Relaxed surfaces of Hf3TiO8 (I-42m)

Miller indices refer to the conventional cell with roughly a = 5.0 Å, c = 10.4 Å. A slab's termination, or an adsorbate's site, needn't be the most stable one. Unless it was free, the lattice is the bulk crystal's, which may come from another functional.

A (001) slab (6 Hf, 16 O and 2 Ti atoms), relaxed in r2SCAN with the first 8 atoms held:
24
Lattice="5.0121 0 0 0 5.0121 0 0 0 24.7246" pbc="T T F"
Hf 2.506 0 11.055
Hf 0 2.506 11.055
O 3.97 1.042 12.021
O 1.042 3.97 12.021
O 1.384 1.384 12.704
O 3.628 3.628 12.704
Hf 0 0 13.657
Ti 2.506 2.506 13.657
O 1.199 1.199 7.538
O 3.813 3.813 7.538
Ti 0 0 8.28
Hf 2.506 2.506 8.509
O 3.885 1.128 9.255
O 1.128 3.885 9.255
O 1.489 1.489 10.152
O 3.523 3.523 10.152
O 3.645 1.367 14.564
O 1.367 3.645 14.564
O 1.074 1.074 15.367
O 3.938 3.938 15.367
Hf 2.506 0 16.268
Hf 0 2.506 16.268
O 3.686 1.326 17.205
O 1.326 3.686 17.205

A (112) slab (12 Hf, 32 O and 4 Ti atoms), relaxed in r2SCAN with the first 21 atoms held:
48
Lattice="6.2961 0 0 0 7.0882 0 0 0 25.7906" pbc="T T F"
O 4.824 3.544 10.561
O 4.488 0 11.053
Hf 2.306 0 11.35
Hf 5.454 1.772 11.35
Ti 2.306 3.544 11.35
Hf 5.454 5.316 11.35
O 3.094 1.958 11.887
O 3.094 5.13 11.887
O 0.625 3.544 12.125
O 0.416 0 12.432
O 5.255 2.07 13.359
O 5.255 5.018 13.359
O 2.829 0 13.49
O 2.493 3.544 13.982
Ti 0.311 0 14.28
Hf 3.459 1.772 14.28
Hf 0.311 3.544 14.28
Hf 3.459 5.316 14.28
O 1.099 1.586 14.816
O 1.099 5.502 14.816
O 4.926 0 15.054
O 0.556 0 7.641
O 3.058 2.036 7.561
O 3.058 5.053 7.561
O 0.165 3.544 7.908
Hf 1.229 1.76 8.394
Hf 4.214 3.544 8.449
Hf 1.229 5.328 8.394
Ti 4.299 0 8.552
O 5.106 1.55 9.033
O 5.106 5.538 9.033
O 2.64 0 9.251
O 2.367 3.544 9.514
O 0.972 1.483 10.421
O 0.972 5.606 10.421
O 4.716 3.544 15.392
O 3.255 1.49 16.248
O 3.255 5.598 16.248
O 0.862 3.544 16.386
O 0.474 0 16.911
Hf 4.518 0 17.197
Hf 1.496 1.743 17.152
Hf 1.496 5.346 17.152
Ti 4.539 3.544 17.287
O 5.401 1.957 17.789
O 5.401 5.131 17.789
O 2.79 3.544 17.974
O 2.716 0 18.199

A (105) slab (18 Hf, 48 O and 6 Ti atoms), relaxed in r2SCAN with the first 29 atoms held:
72
Lattice="5.0121 0 0 -2.5061 13.5679 0 0 0 26.8341" pbc="T T F"
Ti 0 1.996 11.195
O 1.464 5.901 11.345
O 1.122 3.397 11.645
Hf 2.506 7.623 11.675
O 1.384 11.605 11.806
O 3.548 3.975 12.144
O 1.042 8.956 12.167
Hf 0 13.249 12.156
O 3.89 1.326 12.505
Hf 0 5.308 12.636
O -1.384 9.534 12.667
O -1.042 7.03 12.967
Ti 2.506 10.935 13.117
O 1.464 1.272 13.267
Hf 2.506 2.994 13.597
O -1.384 12.336 13.567
O 1.384 6.976 13.729
O 1.042 4.327 14.089
Hf 0 8.621 14.078
O 1.042 12.914 14.067
O 1.384 10.265 14.427
Hf 0 0.679 14.559
O 3.628 4.905 14.589
O 3.97 2.402 14.889
Ti 2.506 6.306 15.039
O -1.042 10.211 15.189
O -1.384 7.708 15.489
Hf 0 11.933 15.52
O 1.384 2.348 15.651
O 3.697 1.85 7.41
O -0.991 7.57 7.905
Hf -0.345 3.392 8.167
O -1.303 13.322 8.187
O 3.302 4.712 8.347
Hf 2.88 9.036 8.67
Hf 2.51 1.076 8.807
O 0.821 5.199 8.833
O -0.955 10.581 8.817
O 1.347 2.71 9.08
Ti -0.088 6.721 9.244
O 1.609 10.645 9.297
O 1.334 7.996 9.628
Hf -2.195 12.3 9.603
O 3.818 2.719 9.912
O 1.181 13.535 10.034
Hf 2.391 4.445 10.143
O -1.211 8.562 10.344
O 3.819 6.018 10.574
Hf 0.19 10.13 10.644
O 1.206 0.629 10.742
O -0.995 11.714 11.098
O 1.192 8.117 15.995
O -1.569 13.195 15.97
Hf -0.059 3.859 16.097
O 1.473 5.5 16.405
Hf 2.739 9.386 16.629
O 3.462 0.215 16.762
O 1.389 11.094 16.815
Ti 2.178 1.721 17.203
O -0.931 5.611 17.305
O 3.49 3.041 17.452
Hf 0.33 7.266 17.608
O -1.13 11.31 17.639
Hf 2.477 12.845 17.843
O 1.032 3.397 17.864
O -0.928 8.755 17.992
Hf 2.38 4.816 18.088
O 1.158 0.754 18.4
O 1.519 9.065 18.373
Ti 0.452 10.531 18.406
O 1.44 6.289 18.953
O 1.312 11.866 19.237
